Relaxed surfaces of SnSiGe2 (I-42d)

Miller indices refer to the conventional cell with roughly a = 5.8 Å, c = 11.6 Å. A slab's termination, or an adsorbate's site, needn't be the most stable one. Unless it was free, the lattice is the bulk crystal's, which may come from another functional.

A (001) slab (24 Ge, 12 Si and 12 Sn atoms), relaxed in r2SCAN with the first 24 atoms held:
48
Lattice="8.2554 0 0 0 8.2554 0 0 0 30.1964" pbc="T T F"
Ge 8.116 1.925 11.481
Ge 4.267 2.203 11.481
Ge 3.989 6.053 11.481
Ge 0.139 6.33 11.481
Si 0 0 12.928
Sn 4.128 0 12.928
Sn 0 4.128 12.928
Si 4.128 4.128 12.928
Ge 1.925 0.139 14.375
Ge 2.203 3.989 14.375
Ge 6.053 4.267 14.375
Ge 6.33 8.116 14.375
Si 2.064 2.064 15.822
Sn 6.192 2.064 15.822
Sn 2.064 6.192 15.822
Si 6.192 6.192 15.822
Ge 3.989 1.925 17.269
Ge 0.139 2.203 17.269
Ge 8.116 6.053 17.269
Ge 4.267 6.33 17.269
Sn 0 0 18.716
Si 4.128 0 18.716
Si 0 4.128 18.716
Sn 4.128 4.128 18.716
Sn 8.193 0.712 6.817
Sn 4.198 3.414 6.816
Si 3.986 0.91 7.863
Si 0.147 3.217 7.859
Ge 2.139 4.294 8.439
Ge 1.994 8.086 8.441
Ge 6.119 0.177 8.586
Ge 6.271 3.949 8.586
Sn 2.064 2.062 10.021
Si 2.064 6.189 9.986
Sn 6.192 6.191 9.992
Si 6.191 2.064 10.088
Ge 6.008 0.16 20.179
Ge 6.381 4.004 20.187
Ge 1.88 4.288 20.178
Ge 2.253 8.132 20.186
Sn 1.972 2.064 21.681
Si 6.321 2.056 21.659
Si 2.192 6.184 21.657
Sn 6.097 6.191 21.681
Ge 4.27 3.145 22.427
Ge 0.141 7.273 22.424
Ge 8.147 1.366 23.238
Ge 4.016 5.494 23.24

A (101) slab (24 Ge, 12 Si and 12 Sn atoms), relaxed in r2SCAN:
48
Lattice="5.8374 0 0 0 12.9642 0 0 0 29.9166" pbc="T T F"
Ge 4.917 11.788 7.309
Ge 4.384 6.859 8.18
Sn 5.552 9.334 8.242
Sn 1.957 2.879 8.371
Ge 1.094 0.244 8.524
Si 3.101 11.782 9.038
Si 0.124 4.985 9.082
Ge 1.931 9.696 9.606
Ge 4.414 3.179 9.684
Si 3.128 7.661 10.234
Si 5.745 1.254 10.427
Ge 1.517 5.9 10.839
Ge 4.339 12.369 10.997
Sn 0.092 10.319 11.601
Sn 2.93 3.887 11.778
Ge 1.242 1.934 12.347
Ge 4.223 8.386 12.284
Sn 0.042 6.456 12.951
Sn 2.895 12.945 13.092
Ge 1.454 10.87 13.83
Ge 4.46 4.413 13.854
Si 0.032 2.526 14.333
Si 2.946 9.031 14.27
Ge 1.684 7.069 14.902
Ge 4.603 0.594 15.014
Si 2.95 5.137 15.583
Si 0.027 11.596 15.647
Ge 1.542 3.25 16.063
Ge 4.373 9.757 16.087
Sn 5.814 7.682 16.825
Sn 2.961 1.207 16.966
Ge 4.161 5.729 17.57
Ge 1.304 12.241 17.632
Sn 0.011 3.776 18.138
Sn 3.01 10.308 18.316
Ge 1.42 8.258 18.92
Ge 4.436 1.763 19.077
Si 2.826 6.409 19.489
Si 0.21 0.001 19.683
Ge 1.495 4.484 20.232
Ge 4.849 10.931 20.31
Si 3.042 2.678 20.835
Si 0.182 8.845 20.879
Ge 4.012 7.419 21.393
Sn 4.875 4.784 21.546
Ge 1.465 0.804 21.736
Sn 2.633 11.293 21.675
Ge 1.999 8.839 22.608

A (112) slab (16 Ge, 8 Si and 8 Sn atoms), relaxed in r2SCAN with the first 16 atoms held:
32
Lattice="7.1089 0 0 0 8.2554 0 0 0 25.3151" pbc="T T F"
Ge 0.06 3.989 10.501
Ge 3.615 6.33 10.501
Ge 7.008 0.139 10.727
Ge 3.453 1.925 10.727
Si 4.712 0 11.454
Si 1.158 2.064 11.454
Sn 4.712 4.128 11.454
Sn 1.158 6.192 11.454
Ge 1.218 2.203 13.861
Ge 4.773 8.116 13.861
Ge 4.611 4.267 14.087
Ge 1.057 6.053 14.087
Sn 2.315 0 14.814
Sn 5.87 2.064 14.814
Si 2.315 4.128 14.814
Si 5.87 6.192 14.814
Ge 5.471 2.217 6.796
Ge 1.917 8.103 6.796
Ge 1.666 4.184 8.026
Ge 5.221 6.135 8.026
Sn 6.691 0.147 8.069
Sn 3.136 1.916 8.069
Si 6.411 4.011 8.09
Si 2.857 6.308 8.09
Ge 2.281 4.077 17.22
Ge 5.835 6.243 17.22
Si 6.908 0.07 17.513
Si 3.353 1.994 17.513
Ge 5.739 2.123 17.546
Ge 2.185 8.196 17.546
Sn 7.086 4.246 18.62
Sn 3.531 6.073 18.62

A (110) slab (12 Ge, 6 Si and 6 Sn atoms), relaxed in r2SCAN:
24
Lattice="7.1089 0 0 -2.3155 6.7212 0 0 0 24.8771" pbc="T T F"
Ge 2.447 6.086 6.771
Ge -0.22 2.456 7.156
Sn 2.158 3.594 7.69
Si 6.777 0.139 7.813
Ge -1.12 5.701 9.191
Sn 1.366 6.638 9.233
Si -1.051 3.297 9.295
Ge 3.765 2.567 9.502
Ge 0.181 2.593 11.251
Si 2.493 3.275 11.448
Sn -2.234 6.684 11.409
Ge 2.422 5.696 11.485
Ge 3.579 2.335 13.392
Si 1.335 6.636 13.429
Sn -1.076 3.323 13.468
Ge -0.976 5.953 13.626
Ge 2.607 5.928 15.375
Sn 2.524 3.277 15.644
Si -2.209 6.658 15.582
Ge 0.037 2.34 15.686
Si 5.619 3.5 17.064
Sn 3.316 0.233 17.187
Ge -1.378 5.817 17.721
Ge 3.605 2.726 18.106

A (100) slab (16 Ge, 8 Si and 8 Sn atoms), relaxed in r2SCAN:
32
Lattice="5.8374 0 0 0 11.5756 0 0 0 25.9549" pbc="T T F"
Ge 4.579 7.738 7.34
Ge 0.431 9.591 7.899
Sn 3.239 2.54 8.168
Sn 5.415 0.431 8.616
Si 2.687 8.742 8.652
Si 5.441 6.253 9.036
Ge 4.552 4.194 9.944
Ge 1.559 7.114 9.988
Ge 1.582 1.477 10.098
Ge 4.088 10.119 10.076
Si 0.106 2.864 11.448
Si 2.862 0.017 11.523
Sn 5.749 8.625 11.533
Sn 3.003 5.629 11.584
Ge 4.418 1.418 12.706
Ge 1.651 10.063 12.942
Ge 1.268 4.275 13.013
Ge 4.338 7.206 13.249
Sn 3.007 2.837 14.422
Si 0.057 5.805 14.432
Sn 5.753 11.417 14.371
Si 2.813 8.651 14.507
Ge 4.669 4.332 15.879
Ge 1.337 7.265 15.856
Ge 1.359 1.326 15.967
Ge 4.204 9.982 16.011
Si 3.316 0.465 16.919
Si 0.232 2.955 17.303
Sn 3.341 6.218 17.339
Sn 5.517 8.327 17.787
Ge 2.487 3.804 18.056
Ge 4.177 1.95 18.615

A (114) slab (20 Ge, 10 Si and 10 Sn atoms), relaxed in r2SCAN with the first 16 atoms held:
40
Lattice="8.2554 0 0 4.1277 10.0822 0 0 0 25.1025" pbc="T T F"
Ge 8.394 9.279 10.694
Si 4.128 6.645 10.774
Sn 8.255 6.645 10.774
Ge 3.989 9.052 10.854
Ge 1.925 2.548 11.879
Ge 6.33 2.321 12.039
Sn 6.192 9.996 11.959
Si 10.319 9.996 11.959
Sn 4.128 3.265 13.144
Si 8.255 3.265 13.144
Ge 4.267 5.9 13.064
Ge 8.116 5.672 13.223
Ge 10.18 9.251 14.249
Si 6.192 6.616 14.328
Sn 10.319 6.616 14.328
Ge 6.33 9.023 14.408
Ge 6.386 9.193 6.946
Sn 9.614 6.439 7.115
Ge 10.28 8.93 7.754
Ge 8.518 2.679 7.907
Si 7.128 7.17 7.886
Si 8.222 9.993 8.327
Sn 0.186 0.018 8.39
Ge 4.068 2.211 8.945
Sn 6.442 3.234 9.499
Ge 6.01 5.863 9.493
Si 1.99 3.262 9.564
Ge 10.454 5.685 9.627
Ge 8.247 2.533 15.464
Sn 4.126 9.935 15.566
Si 8.297 9.875 15.579
Ge 4.218 2.244 15.693
Si 2.15 3.283 16.095
Ge 5.939 5.816 16.605
Ge 10.325 5.541 16.845
Si 3.909 6.998 17.195
Sn 6.271 3.17 17.272
Sn 8.182 7.099 17.323
Ge 11.626 9.13 18.008
Ge 9.033 9.469 17.958

A (102) slab (20 Ge, 10 Si and 10 Sn atoms), relaxed in r2SCAN:
40
Lattice="5.8374 0 0 0 16.4407 0 0 0 22.7767" pbc="T T F"
Ge 4.279 2.307 6.752
Ge 4.556 6.19 6.925
Ge 3.991 14.366 7.005
Ge 4.254 10.051 7.175
Sn 5.457 0.072 7.633
Si 5.487 4.141 7.74
Sn 5.528 12.312 7.773
Si 5.546 8.157 7.912
Sn 3.122 2.018 9.23
Sn 3.096 6.104 9.206
Ge 1.664 8.345 9.195
Ge 1.4 4.068 9.338
Si 3.073 10.302 9.298
Ge 1.796 12.346 9.348
Si 3.096 14.389 9.3
Ge 1.588 16.285 9.395
Ge 4.467 14.546 11.302
Ge 4.684 2.02 11.388
Si 0.168 4.052 11.42
Sn 0.081 8.149 11.362
Ge 4.281 10.24 11.388
Sn 0.081 12.332 11.415
Si 0.168 16.429 11.357
Ge 4.467 5.935 11.474
Ge 1.588 4.196 13.381
Ge 1.796 8.134 13.429
Ge 1.4 16.412 13.439
Sn 3.122 2.022 13.547
Si 3.096 6.092 13.477
Si 3.073 10.179 13.479
Ge 1.664 12.136 13.581
Sn 3.096 14.377 13.571
Si 5.546 12.323 14.865
Sn 5.528 8.169 15.004
Si 5.487 16.339 15.036
Sn 5.457 3.968 15.143
Ge 4.254 10.429 15.601
Ge 3.991 6.114 15.772
Ge 4.556 14.29 15.852
Ge 4.279 1.733 16.025
